Relaxed structures from a DFT study of an adatom of Cl on free-standing monolayer 2H-MoTe2

They can include metastable forms and reference structures, such as a clean host or a free molecule. Learned potentials proposed many of the starting structures, and made any amorphous part.

A slab (ClMo36Te72, net moment 1 μB), relaxed in HSE06:
109
Lattice="21.0747 0 0 -10.5374 18.2512 0 0 0 20" pbc="T T F"
Te 3.518 2.02 7.027
Te 7.029 2.024 7.033
Te 10.534 2.023 7.034
Te 14.045 2.02 7.029
Te -1.757 5.056 7.048
Te 1.751 5.078 7.028
Te 5.265 5.068 7.037
Te 8.781 5.068 7.03
Te 12.297 5.068 7.038
Te 15.81 5.078 7.029
Te 3.51 8.117 7.033
Te 7.023 8.113 7.03
Te 10.539 8.113 7.03
Te 14.052 8.117 7.034
Te -5.266 11.155 7.047
Te -1.757 11.155 7.048
Te 1.753 11.155 7.047
Te 5.262 11.154 7.033
Te 8.781 11.158 7.037
Te 12.299 11.153 7.033
Te -3.511 14.195 7.047
Te -0.001 14.195 7.048
Te 7.015 14.196 7.028
Te 10.547 14.195 7.027
Te -8.793 17.244 7.048
Te -1.756 17.234 7.047
Te 5.28 17.245 7.048
Te -0.008 2.022 7.066
Te 17.572 2.023 7.069
Te -3.509 8.105 7.053
Te -0.004 8.106 7.053
Te -7.028 14.202 7.053
Te 3.515 14.202 7.053
Te -5.275 17.238 7.053
Te 1.763 17.237 7.053
Te 8.782 17.248 7.067
Mo 3.493 0.002 8.836
Mo 7.025 0.005 8.83
Mo 10.537 0.004 8.831
Mo 14.068 0.002 8.837
Mo 5.271 3.031 8.819
Mo 8.781 3.042 8.822
Mo 12.291 3.032 8.82
Mo 1.777 3.052 8.805
Mo 15.786 3.054 8.808
Mo -0.009 6.066 8.836
Mo 3.505 6.091 8.819
Mo 7.027 6.085 8.816
Mo 10.536 6.085 8.817
Mo 14.057 6.091 8.82
Mo 17.57 6.067 8.837
Mo -1.756 9.13 8.837
Mo 1.76 9.123 8.83
Mo 5.268 9.126 8.821
Mo 8.781 9.124 8.816
Mo 12.293 9.126 8.822
Mo 15.802 9.124 8.831
Mo -3.511 12.169 8.837
Mo -0.002 12.169 8.836
Mo 3.516 12.166 8.83
Mo 7.014 12.171 8.819
Mo 10.548 12.171 8.819
Mo 14.046 12.165 8.83
Mo -5.264 15.207 8.837
Mo -1.757 15.208 8.836
Mo 1.752 15.207 8.837
Mo 5.278 15.226 8.836
Mo 8.783 15.187 8.805
Mo 12.282 15.226 8.836
Mo -1.753 3.048 8.863
Mo -10.532 18.249 8.864
Mo 7.021 18.247 8.862
Te 0.016 2.036 10.645
Te 3.51 2.037 10.615
Te 7.026 2.033 10.615
Te 10.536 2.033 10.615
Te 14.052 2.036 10.616
Te 17.544 2.039 10.64
Te -1.756 5.072 10.65
Te 1.762 5.063 10.614
Te 5.267 5.069 10.598
Te 8.781 5.073 10.606
Te 12.294 5.07 10.6
Te 15.8 5.064 10.616
Te -3.515 8.106 10.617
Te 0.003 8.106 10.617
Te 3.517 8.11 10.614
Te 7.027 8.111 10.606
Te 10.535 8.111 10.607
Te 14.045 8.111 10.615
Te -5.272 11.152 10.619
Te -1.756 11.155 10.627
Te 1.759 11.152 10.618
Te 5.272 11.151 10.614
Te 8.781 11.156 10.599
Te 12.29 11.151 10.615
Te -7.031 14.196 10.617
Te -3.512 14.195 10.627
Te -0.001 14.195 10.627
Te 3.518 14.196 10.617
Te 7.033 14.195 10.614
Te 10.529 14.194 10.616
Te -8.778 17.236 10.65
Te -5.272 17.243 10.617
Te -1.756 17.241 10.619
Te 1.759 17.242 10.617
Te 5.267 17.236 10.649
Te 8.782 17.219 10.643
Cl 19.35 1.006 12.973

A slab (ClMo36Te72, charge -1), relaxed in r2SCAN+rVV10:
109
Lattice="21.2375 0 0 -10.6187 18.3922 0 0 0 20" pbc="T T F"
Te -0.01 2.037 6.993
Te 3.542 2.033 6.978
Te 7.081 2.036 6.988
Te 10.62 2.036 6.989
Te 14.159 2.034 6.98
Te 17.709 2.037 6.994
Te -1.769 5.097 6.999
Te 1.763 5.116 6.976
Te 5.307 5.107 6.983
Te 8.851 5.105 6.986
Te 12.394 5.106 6.985
Te 15.937 5.116 6.979
Te -3.533 8.176 6.997
Te -0.004 8.176 6.996
Te 3.535 8.18 6.988
Te 7.078 8.177 6.986
Te 10.624 8.176 6.987
Te 14.166 8.179 6.99
Te -5.304 11.244 7.001
Te -1.769 11.243 7.005
Te 1.766 11.244 7
Te 5.304 11.244 6.989
Te 8.85 11.244 6.986
Te 12.396 11.243 6.991
Te -7.076 14.31 7
Te -3.538 14.305 7.006
Te 0 14.306 7.006
Te 3.538 14.31 7
Te 7.072 14.309 6.982
Te 10.629 14.308 6.981
Te -8.86 17.376 7.003
Te -5.312 17.366 6.999
Te -1.769 17.365 7.001
Te 1.774 17.366 6.999
Te 5.32 17.375 7.001
Te 8.849 17.382 6.995
Mo 3.538 -0.001 8.788
Mo 14.161 -0.001 8.788
Mo 17.708 0.005 8.803
Mo 21.226 0.008 8.804
Mo 1.773 3.068 8.756
Mo 5.309 3.061 8.774
Mo 8.85 3.062 8.781
Mo 12.391 3.061 8.776
Mo 15.927 3.068 8.758
Mo 19.47 3.053 8.802
Mo -3.536 6.131 8.786
Mo -0.001 6.131 8.785
Mo 3.536 6.133 8.773
Mo 7.079 6.13 8.775
Mo 10.622 6.13 8.776
Mo 14.164 6.132 8.776
Mo -5.305 9.197 8.789
Mo -1.769 9.199 8.795
Mo 1.768 9.198 8.788
Mo 5.308 9.198 8.781
Mo 8.851 9.197 8.777
Mo 12.393 9.198 8.782
Mo -7.076 12.264 8.791
Mo -3.537 12.263 8.8
Mo 0 12.263 8.799
Mo 3.539 12.264 8.79
Mo 7.077 12.264 8.777
Mo 10.623 12.265 8.778
Mo -8.849 15.328 8.789
Mo -5.307 15.326 8.797
Mo -1.769 15.326 8.8
Mo 1.769 15.327 8.797
Mo 5.31 15.329 8.789
Mo 8.851 15.324 8.76
Mo -3.54 18.39 8.79
Mo 0.002 18.39 8.79
Te 3.528 2.05 10.569
Te 7.075 2.047 10.575
Te 10.624 2.047 10.576
Te 14.172 2.049 10.57
Te 0.012 2.052 10.604
Te 17.687 2.051 10.602
Te -1.768 5.101 10.587
Te 1.769 5.098 10.568
Te 5.305 5.107 10.565
Te 8.85 5.109 10.57
Te 12.395 5.106 10.567
Te 15.932 5.098 10.57
Te -3.538 8.169 10.584
Te 0.002 8.169 10.583
Te 3.54 8.169 10.574
Te 7.08 8.173 10.57
Te 10.62 8.173 10.571
Te 14.16 8.169 10.576
Te -5.311 11.238 10.587
Te -1.768 11.238 10.593
Te 1.774 11.238 10.586
Te 5.315 11.241 10.577
Te 8.85 11.244 10.569
Te 12.385 11.242 10.577
Te -7.084 14.308 10.587
Te -3.54 14.307 10.594
Te 0.003 14.307 10.594
Te 3.546 14.308 10.586
Te 7.091 14.312 10.572
Te 10.61 14.312 10.573
Te -8.857 17.376 10.589
Te -5.315 17.375 10.585
Te -1.769 17.375 10.587
Te 1.776 17.374 10.586
Te 5.317 17.375 10.591
Te 8.849 17.358 10.605
Cl 19.459 1.023 13.024

A slab (ClMo36Te72, charge -1), relaxed in r2SCAN+rVV10:
109
Lattice="21.2375 0 0 -10.6187 18.3922 0 0 0 20" pbc="T T F"
Te 0.001 2.034 6.898
Te 3.535 2.041 6.901
Te 7.078 2.041 6.902
Te 10.619 2.041 6.905
Te 14.16 2.04 6.902
Te 17.704 2.04 6.899
Te -1.766 5.107 6.898
Te 1.768 5.107 6.899
Te 5.307 5.109 6.902
Te 8.848 5.109 6.906
Te 12.39 5.108 6.905
Te 15.932 5.109 6.9
Te -3.537 8.176 6.903
Te 0.001 8.177 6.903
Te 3.539 8.176 6.906
Te 7.078 8.177 6.906
Te 10.619 8.177 6.906
Te 14.16 8.176 6.904
Te -5.307 11.242 6.904
Te -1.768 11.241 6.905
Te 1.77 11.241 6.907
Te 5.309 11.242 6.908
Te 8.847 11.243 6.904
Te 12.39 11.244 6.903
Te -7.079 14.309 6.901
Te -3.538 14.305 6.904
Te 0.001 14.305 6.907
Te 3.539 14.305 6.907
Te 7.08 14.309 6.904
Te 10.618 14.312 6.903
Te -8.856 17.374 6.898
Te -5.312 17.369 6.901
Te -1.77 17.369 6.906
Te 1.771 17.368 6.906
Te 5.313 17.368 6.902
Te 8.857 17.374 6.899
Mo 0.001 -0.001 8.709
Mo -1.76 3.064 8.688
Mo 1.761 3.064 8.689
Mo 5.309 3.065 8.691
Mo 8.848 3.063 8.697
Mo 12.39 3.063 8.696
Mo 15.93 3.065 8.69
Mo -3.535 6.131 8.693
Mo 0.001 6.133 8.693
Mo 3.536 6.13 8.695
Mo 7.076 6.131 8.698
Mo 10.619 6.131 8.698
Mo 14.162 6.131 8.695
Mo -5.306 9.198 8.696
Mo -1.768 9.198 8.697
Mo 1.769 9.198 8.699
Mo 5.308 9.198 8.7
Mo 8.848 9.199 8.699
Mo 12.391 9.199 8.697
Mo -7.077 12.265 8.696
Mo -3.537 12.262 8.698
Mo 0.001 12.262 8.701
Mo 3.538 12.262 8.701
Mo 7.079 12.265 8.699
Mo 10.619 12.264 8.694
Mo -8.845 15.337 8.691
Mo -5.307 15.326 8.695
Mo -1.769 15.325 8.699
Mo 1.77 15.325 8.701
Mo 5.308 15.326 8.698
Mo 8.846 15.337 8.693
Mo -7.086 18.385 8.689
Mo -3.541 18.39 8.696
Mo 0.001 18.39 8.699
Mo 3.542 18.39 8.696
Mo 7.086 18.385 8.69
Te 0 2.033 10.514
Te 3.53 2.038 10.487
Te 7.072 2.042 10.489
Te 10.619 2.043 10.491
Te 14.166 2.042 10.488
Te 17.708 2.039 10.486
Te -1.764 5.101 10.487
Te 1.764 5.101 10.489
Te 5.304 5.104 10.489
Te 8.847 5.108 10.49
Te 12.392 5.108 10.489
Te 15.935 5.105 10.486
Te -3.537 8.171 10.489
Te 0 8.171 10.491
Te 3.537 8.171 10.491
Te 7.078 8.175 10.492
Te 10.62 8.177 10.491
Te 14.161 8.175 10.489
Te -5.31 11.243 10.49
Te -1.77 11.239 10.493
Te 1.77 11.239 10.495
Te 5.311 11.243 10.494
Te 8.851 11.247 10.491
Te 12.388 11.247 10.489
Te -7.083 14.315 10.49
Te -3.542 14.306 10.492
Te 0 14.306 10.495
Te 3.542 14.307 10.495
Te 7.085 14.315 10.493
Te 10.62 14.317 10.49
Te -8.857 17.376 10.517
Te -5.32 17.371 10.489
Te -1.773 17.371 10.492
Te 1.774 17.371 10.492
Te 5.321 17.371 10.491
Te 8.859 17.378 10.517
Cl -10.597 18.374 13.102

A slab (ClMo36Te72, charge -1), relaxed in HSE06:
109
Lattice="21.0747 0 0 -10.5374 18.2512 0 0 0 20" pbc="T T F"
Te 0 2.016 6.902
Te 3.504 2.024 6.899
Te 7.021 2.025 6.892
Te 10.538 2.026 6.892
Te 14.054 2.025 6.892
Te 17.57 2.024 6.899
Te -1.752 5.064 6.897
Te 1.752 5.064 6.896
Te 5.264 5.068 6.892
Te 8.779 5.069 6.892
Te 12.296 5.069 6.892
Te 15.811 5.068 6.893
Te -3.51 8.11 6.894
Te 0 8.11 6.893
Te 3.51 8.11 6.893
Te 7.023 8.113 6.891
Te 10.538 8.114 6.892
Te 14.052 8.113 6.892
Te -5.269 11.156 6.893
Te -1.756 11.153 6.892
Te 1.756 11.153 6.891
Te 5.269 11.156 6.892
Te 8.78 11.159 6.891
Te 12.295 11.159 6.892
Te -7.028 14.202 6.895
Te -3.514 14.196 6.892
Te 0 14.195 6.891
Te 3.514 14.196 6.892
Te 7.028 14.202 6.895
Te 10.537 14.205 6.898
Te -8.791 17.243 6.901
Te -5.276 17.237 6.895
Te -1.759 17.236 6.893
Te 1.759 17.236 6.893
Te 5.276 17.237 6.895
Te 8.792 17.244 6.901
Mo 0.001 0 8.708
Mo 7.023 -0.002 8.679
Mo -1.747 3.039 8.683
Mo 1.747 3.04 8.684
Mo 5.268 3.042 8.677
Mo 8.78 3.04 8.676
Mo 12.295 3.04 8.677
Mo 15.807 3.041 8.678
Mo -3.51 6.083 8.68
Mo 0 6.087 8.682
Mo 3.51 6.082 8.679
Mo 7.022 6.084 8.676
Mo 10.537 6.084 8.676
Mo 14.053 6.084 8.677
Mo -5.267 9.127 8.678
Mo -1.755 9.127 8.679
Mo 1.755 9.127 8.678
Mo 5.267 9.127 8.677
Mo 8.78 9.128 8.676
Mo 12.295 9.128 8.677
Mo -7.024 12.171 8.679
Mo -3.511 12.168 8.678
Mo 0 12.168 8.678
Mo 3.511 12.168 8.678
Mo 7.025 12.171 8.678
Mo 10.537 12.169 8.676
Mo -8.778 15.219 8.682
Mo -5.266 15.208 8.68
Mo -1.756 15.207 8.678
Mo 1.756 15.208 8.678
Mo 5.266 15.208 8.68
Mo 8.779 15.219 8.682
Mo -7.032 18.244 8.682
Mo 0 18.249 8.677
Mo 3.515 18.249 8.679
Mo 7.032 18.245 8.682
Te 0 2.019 10.505
Te 3.507 2.025 10.47
Te 7.021 2.026 10.464
Te 10.537 2.027 10.463
Te 14.054 2.026 10.464
Te 17.568 2.025 10.471
Te -1.751 5.064 10.47
Te 1.752 5.064 10.47
Te 5.266 5.067 10.464
Te 8.78 5.069 10.461
Te 12.295 5.069 10.462
Te 15.809 5.067 10.465
Te -3.511 8.11 10.465
Te 0 8.112 10.467
Te 3.511 8.11 10.464
Te 7.024 8.113 10.463
Te 10.537 8.114 10.461
Te 14.051 8.113 10.463
Te -5.269 11.156 10.465
Te -1.756 11.154 10.465
Te 1.756 11.154 10.465
Te 5.269 11.156 10.464
Te 8.782 11.158 10.464
Te 12.293 11.158 10.464
Te -7.027 14.203 10.469
Te -3.512 14.196 10.466
Te 0 14.195 10.465
Te 3.512 14.196 10.466
Te 7.027 14.202 10.469
Te 10.538 14.202 10.47
Te -8.788 17.241 10.506
Te -5.276 17.236 10.469
Te -1.758 17.237 10.464
Te 1.758 17.236 10.464
Te 5.276 17.236 10.469
Te 8.789 17.242 10.505
Cl -10.523 18.242 13.109

A slab (ClMo36Te72, charge +1, net moment 2 μB), relaxed in HSE06:
109
Lattice="21.0747 0 0 -10.5374 18.2512 0 0 0 20" pbc="T T F"
Te -0.001 2.025 7.043
Te 3.518 2.041 7.027
Te 7.024 2.029 7.039
Te 10.541 2.029 7.031
Te 14.052 2.027 7.033
Te 17.566 2.029 7.043
Te -1.756 5.067 7.043
Te 1.753 5.064 7.049
Te 5.271 5.078 7.03
Te 8.783 5.071 7.03
Te 12.294 5.072 7.032
Te 15.808 5.072 7.036
Te -3.514 8.113 7.041
Te -0.001 8.111 7.04
Te 3.509 8.11 7.036
Te 7.022 8.114 7.033
Te 10.539 8.114 7.032
Te 14.052 8.111 7.037
Te 8.777 11.149 7.03
Te -5.269 11.154 7.042
Te -1.759 11.151 7.041
Te 1.752 11.152 7.039
Te 5.267 11.154 7.036
Te 12.295 11.157 7.046
Te -7.029 14.192 7.045
Te -0.001 14.194 7.038
Te 3.511 14.192 7.034
Te 7.029 14.198 7.048
Te 10.535 14.193 7.037
Te -5.253 17.236 7.027
Te -1.75 17.234 7.03
Te 1.755 17.235 7.032
Te 5.266 17.235 7.032
Te 8.78 17.233 7.038
Te -3.522 14.198 7.051
Te -8.783 17.237 7.1
Mo 3.571 0.032 8.821
Mo 10.537 0.001 8.821
Mo -1.747 3.039 8.835
Mo 1.759 3.027 8.837
Mo 8.786 3.043 8.82
Mo 12.297 3.045 8.821
Mo 15.804 3.045 8.825
Mo 5.265 3.058 8.823
Mo -3.512 6.084 8.829
Mo -0.006 6.087 8.832
Mo 3.519 6.082 8.827
Mo 7.029 6.086 8.821
Mo 10.536 6.086 8.82
Mo 14.05 6.08 8.825
Mo -1.756 9.122 8.83
Mo 1.757 9.125 8.828
Mo 5.264 9.127 8.824
Mo 8.78 9.124 8.822
Mo 12.296 9.122 8.825
Mo 15.803 9.127 8.83
Mo -7.017 12.17 8.836
Mo -3.513 12.163 8.833
Mo -0.004 12.168 8.828
Mo 3.51 12.165 8.826
Mo 7.029 12.161 8.826
Mo 10.52 12.168 8.824
Mo -5.286 15.221 8.838
Mo -1.753 15.213 8.827
Mo 1.76 15.21 8.824
Mo 5.26 15.212 8.826
Mo 8.792 15.212 8.838
Mo -3.5 18.244 8.824
Mo 3.511 18.247 8.822
Mo 7.021 18.244 8.824
Mo 21.026 0.018 8.853
Mo 12.284 15.161 8.853
Te -0.001 2.043 10.643
Te 3.53 2.047 10.628
Te 7.029 2.032 10.605
Te 10.541 2.03 10.61
Te 14.048 2.026 10.611
Te 17.557 2.026 10.614
Te -1.759 5.072 10.622
Te 1.758 5.07 10.615
Te 5.277 5.078 10.617
Te 8.784 5.07 10.61
Te 12.291 5.07 10.611
Te 15.804 5.07 10.617
Te -3.515 8.112 10.619
Te 0.001 8.114 10.621
Te 3.513 8.11 10.616
Te 7.024 8.112 10.61
Te 10.536 8.11 10.612
Te 14.048 8.108 10.616
Te -5.266 11.149 10.625
Te 8.776 11.144 10.618
Te -1.756 11.151 10.621
Te 1.754 11.153 10.617
Te 5.268 11.152 10.614
Te 12.287 11.151 10.612
Te -7.016 14.183 10.642
Te -3.514 14.198 10.614
Te 0.002 14.197 10.615
Te 3.51 14.193 10.617
Te 7.02 14.193 10.613
Te 10.521 14.166 10.641
Te -8.795 17.23 10.55
Te -5.243 17.243 10.629
Te -1.747 17.239 10.618
Te 1.755 17.238 10.612
Te 5.262 17.237 10.616
Te 8.749 17.235 10.64
Cl -9.637 16.749 12.973

A slab (ClMo36Te72, net moment 1 μB), relaxed in HSE06:
109
Lattice="21.0747 0 0 -10.5374 18.2512 0 0 0 20" pbc="T T F"
Te -0.012 2.043 7.003
Te 3.508 2.028 7.02
Te 7.013 2.033 7.02
Te 10.527 2.033 7.006
Te 14.039 2.033 7.003
Te 17.554 2.033 7.014
Te -1.765 5.08 7.005
Te 1.751 5.067 7.025
Te 5.261 5.073 7.014
Te 8.772 5.075 7.009
Te 12.283 5.076 7.009
Te 15.797 5.076 7.003
Te -3.519 8.118 7.009
Te -0.005 8.115 7.009
Te 3.507 8.114 7.012
Te 7.017 8.116 7.016
Te 10.528 8.117 7.008
Te 14.04 8.118 7.006
Te -5.272 11.157 7.005
Te -1.762 11.158 7.008
Te 1.751 11.156 7.014
Te 5.264 11.157 7.012
Te 8.775 11.158 7.014
Te 12.284 11.162 7.02
Te -7.029 14.198 7.013
Te -3.524 14.202 7.021
Te -0.007 14.198 7.008
Te 3.507 14.198 7.009
Te 7.025 14.202 7.024
Te 10.535 14.199 7.02
Te -5.273 17.24 7.013
Te -1.76 17.239 7.005
Te 1.748 17.24 7.009
Te 5.255 17.24 7.004
Te 8.762 17.241 7.002
Te -8.787 17.241 7.07
Mo 3.547 0.016 8.826
Mo 10.528 0.005 8.794
Mo 14.042 0.007 8.793
Mo 21.014 0.035 8.797
Mo 1.747 3.03 8.81
Mo 8.777 3.05 8.797
Mo 12.285 3.044 8.792
Mo -1.761 3.059 8.796
Mo 5.253 3.052 8.808
Mo 15.791 3.051 8.792
Mo -0.014 6.09 8.799
Mo 3.511 6.09 8.803
Mo 7.018 6.085 8.801
Mo 10.526 6.09 8.796
Mo 14.044 6.091 8.792
Mo 17.553 6.087 8.793
Mo -1.76 9.131 8.796
Mo 1.75 9.126 8.799
Mo 5.259 9.131 8.801
Mo 8.777 9.131 8.8
Mo 12.285 9.125 8.797
Mo 15.797 9.131 8.794
Mo -7.019 12.17 8.797
Mo -3.519 12.164 8.798
Mo -0.008 12.172 8.797
Mo 3.509 12.173 8.799
Mo 7.019 12.166 8.803
Mo 10.521 12.177 8.807
Mo -5.285 15.219 8.808
Mo -1.757 15.217 8.798
Mo 1.75 15.21 8.795
Mo 5.256 15.219 8.798
Mo 8.787 15.223 8.809
Mo 12.297 15.171 8.825
Mo -3.511 18.245 8.798
Mo 7.008 18.247 8.796
Te -8.778 17.235 10.523
Te 3.509 2.046 10.611
Te 7.023 2.03 10.582
Te 10.531 2.032 10.583
Te 14.04 2.034 10.581
Te 17.549 2.036 10.575
Te -0.024 2.051 10.6
Te -1.77 5.082 10.587
Te 1.747 5.074 10.584
Te 5.264 5.079 10.594
Te 8.776 5.074 10.587
Te 12.286 5.074 10.578
Te 15.796 5.076 10.581
Te -3.52 8.116 10.579
Te -0.008 8.117 10.586
Te 3.505 8.117 10.59
Te 7.018 8.116 10.585
Te 10.531 8.114 10.587
Te 14.043 8.115 10.582
Te -5.27 11.151 10.588
Te -1.761 11.157 10.586
Te 1.75 11.158 10.583
Te 5.26 11.158 10.59
Te 8.771 11.153 10.594
Te 12.291 11.155 10.582
Te -7.014 14.172 10.609
Te -3.516 14.197 10.583
Te -0.005 14.199 10.586
Te 3.504 14.2 10.586
Te 7.016 14.202 10.583
Te 10.52 14.189 10.611
Te -5.243 17.24 10.609
Te -1.755 17.24 10.588
Te 1.748 17.242 10.579
Te 5.251 17.244 10.587
Te 8.749 17.246 10.6
Cl -7.977 16.771 12.998

A slab (ClMo36Te72, charge -1), relaxed in HSE06:
109
Lattice="21.0747 0 0 -10.5374 18.2512 0 0 0 20" pbc="T T F"
Te 0.008 2.016 6.999
Te 3.512 2.035 6.975
Te 7.029 2.03 6.974
Te 10.545 2.03 6.974
Te 14.062 2.03 6.974
Te 17.579 2.035 6.974
Te -1.744 5.071 6.985
Te 1.76 5.071 6.985
Te 5.272 5.076 6.976
Te 8.787 5.076 6.974
Te 12.304 5.076 6.973
Te 15.819 5.076 6.976
Te -3.502 8.118 6.982
Te 0.008 8.116 6.985
Te 3.517 8.118 6.982
Te 7.029 8.12 6.976
Te 10.545 8.121 6.974
Te 14.062 8.12 6.976
Te -5.261 11.164 6.985
Te -1.748 11.158 6.985
Te 1.764 11.158 6.985
Te 5.277 11.164 6.985
Te 8.783 11.164 6.974
Te 12.308 11.164 6.974
Te -7.031 14.209 6.999
Te -3.51 14.198 6.985
Te 0.008 14.197 6.982
Te 3.526 14.198 6.985
Te 7.048 14.209 6.998
Te 10.546 14.216 6.998
Te -8.786 17.234 6.998
Te -5.263 17.233 6.975
Te -1.749 17.237 6.977
Te 1.765 17.237 6.976
Te 5.279 17.233 6.974
Te 8.803 17.234 6.998
Mo 3.522 0.005 8.752
Mo 7.032 0.002 8.759
Mo 10.546 0.002 8.761
Mo 14.059 0.001 8.759
Mo 17.569 0.005 8.751
Mo -1.747 3.047 8.772
Mo 1.763 3.047 8.773
Mo 5.274 3.048 8.759
Mo 8.788 3.046 8.757
Mo 12.302 3.046 8.757
Mo 15.817 3.047 8.759
Mo -3.502 6.089 8.766
Mo 0.008 6.09 8.772
Mo 3.518 6.089 8.767
Mo 7.031 6.09 8.761
Mo 10.545 6.089 8.757
Mo 14.06 6.089 8.761
Mo -5.259 9.132 8.766
Mo -1.747 9.131 8.771
Mo 1.763 9.131 8.771
Mo 5.275 9.132 8.766
Mo 8.787 9.133 8.759
Mo 12.304 9.133 8.759
Mo -7.016 12.173 8.772
Mo -3.503 12.171 8.772
Mo 0.008 12.171 8.771
Mo 3.519 12.171 8.772
Mo 7.032 12.173 8.772
Mo 10.545 12.171 8.751
Mo -8.784 15.221 8.8
Mo -5.261 15.213 8.773
Mo -1.749 15.212 8.767
Mo 1.765 15.212 8.766
Mo 5.277 15.213 8.772
Mo 8.8 15.22 8.8
Mo -10.529 18.244 8.8
Te 7.03 2.031 10.543
Te 10.545 2.033 10.544
Te 14.06 2.031 10.543
Te 17.57 2.023 10.55
Te 5.277 5.072 10.548
Te 8.789 5.074 10.544
Te 12.301 5.074 10.544
Te 15.814 5.071 10.548
Te 7.035 8.118 10.548
Te 10.545 8.119 10.543
Te 14.055 8.118 10.548
Te 8.797 11.163 10.55
Te 12.293 11.163 10.55
Te -1.751 17.243 10.548
Te 1.767 17.243 10.548
Te 5.284 17.246 10.55
Te 0.008 2.031 10.57
Te 3.521 2.024 10.55
Te -1.749 5.073 10.557
Te 1.765 5.073 10.557
Te -3.506 8.115 10.554
Te 0.008 8.116 10.558
Te 3.522 8.116 10.554
Te -5.262 11.158 10.557
Te -1.748 11.158 10.558
Te 1.764 11.158 10.558
Te 5.278 11.158 10.557
Te -7.018 14.201 10.569
Te -3.505 14.201 10.557
Te 0.008 14.201 10.554
Te 3.521 14.201 10.557
Te 7.034 14.201 10.569
Te 10.546 14.186 10.595
Te -8.761 17.249 10.596
Te -5.268 17.246 10.55
Te 8.777 17.249 10.595
Cl 10.548 16.229 13.027

A slab (ClMo36Te72, charge -1), relaxed in HSE06:
109
Lattice="21.0747 0 0 -10.5374 18.2512 0 0 0 20" pbc="T T F"
Te -0.012 2.022 7.001
Te 3.512 2.02 6.978
Te 7.026 2.023 6.981
Te 10.538 2.023 6.981
Te 14.051 2.02 6.979
Te 17.575 2.021 7.003
Te -1.756 5.053 7.004
Te 1.749 5.073 6.978
Te 5.265 5.068 6.978
Te 8.782 5.067 6.977
Te 12.298 5.068 6.978
Te 15.814 5.073 6.979
Te -3.507 8.109 6.99
Te -0.005 8.109 6.99
Te 3.508 8.114 6.981
Te 7.023 8.113 6.977
Te 10.541 8.113 6.977
Te 14.055 8.114 6.981
Te -5.265 11.155 6.988
Te -1.756 11.154 6.991
Te 1.753 11.155 6.988
Te 5.264 11.156 6.98
Te 8.781 11.158 6.976
Te 12.299 11.157 6.979
Te -7.024 14.201 6.988
Te -3.511 14.195 6.991
Te 0 14.195 6.991
Te 3.512 14.201 6.989
Te 7.018 14.201 6.977
Te 10.544 14.2 6.976
Te -8.795 17.246 7.002
Te -5.272 17.235 6.989
Te -1.756 17.234 6.988
Te 1.761 17.235 6.99
Te 5.283 17.246 7.003
Te 8.781 17.253 7.001
Mo 3.513 -0.001 8.776
Mo 7.026 -0.002 8.771
Mo 14.05 -0.001 8.777
Mo 17.573 0.005 8.805
Mo 21.064 0.007 8.803
Mo 1.76 3.044 8.755
Mo 5.27 3.039 8.763
Mo 8.781 3.041 8.766
Mo 12.294 3.039 8.764
Mo 15.803 3.044 8.757
Mo 19.32 3.029 8.805
Mo -3.512 6.085 8.778
Mo 0 6.084 8.777
Mo 3.51 6.085 8.763
Mo 7.025 6.084 8.762
Mo 10.538 6.084 8.762
Mo 14.052 6.085 8.764
Mo -5.267 9.126 8.772
Mo -1.756 9.128 8.778
Mo 1.755 9.127 8.772
Mo 5.268 9.126 8.765
Mo 8.781 9.127 8.761
Mo 12.296 9.127 8.765
Mo -7.023 12.169 8.77
Mo -3.511 12.168 8.777
Mo -0.001 12.168 8.777
Mo 3.511 12.168 8.771
Mo 7.023 12.169 8.762
Mo 10.54 12.169 8.761
Mo -8.779 15.209 8.775
Mo -5.266 15.208 8.776
Mo -1.756 15.208 8.777
Mo 1.755 15.209 8.777
Mo 5.268 15.21 8.776
Mo 8.782 15.206 8.753
Mo 0 18.249 8.772
Te 5.267 5.069 10.547
Te 8.781 5.071 10.549
Te 12.295 5.069 10.548
Te 7.026 8.112 10.548
Te 10.537 8.112 10.547
Te 8.781 11.157 10.546
Te 0.015 2.035 10.599
Te 3.506 2.033 10.554
Te 7.023 2.03 10.553
Te 10.539 2.03 10.553
Te 14.056 2.033 10.555
Te 17.548 2.036 10.598
Te -1.755 5.069 10.574
Te 1.758 5.061 10.555
Te 15.804 5.062 10.555
Te -3.513 8.111 10.563
Te 0.001 8.11 10.562
Te 3.514 8.109 10.553
Te 14.049 8.109 10.553
Te -5.27 11.153 10.559
Te -1.756 11.154 10.565
Te 1.758 11.153 10.56
Te 5.272 11.155 10.552
Te 12.291 11.156 10.552
Te -7.026 14.195 10.561
Te -3.512 14.195 10.564
Te 0 14.195 10.564
Te 3.514 14.195 10.561
Te 7.033 14.199 10.553
Te 10.53 14.198 10.552
Te -8.781 17.237 10.572
Te -5.269 17.238 10.561
Te -1.756 17.239 10.56
Te 1.757 17.239 10.562
Te 5.269 17.237 10.574
Te 8.782 17.22 10.597
Cl 19.322 1.012 13.024
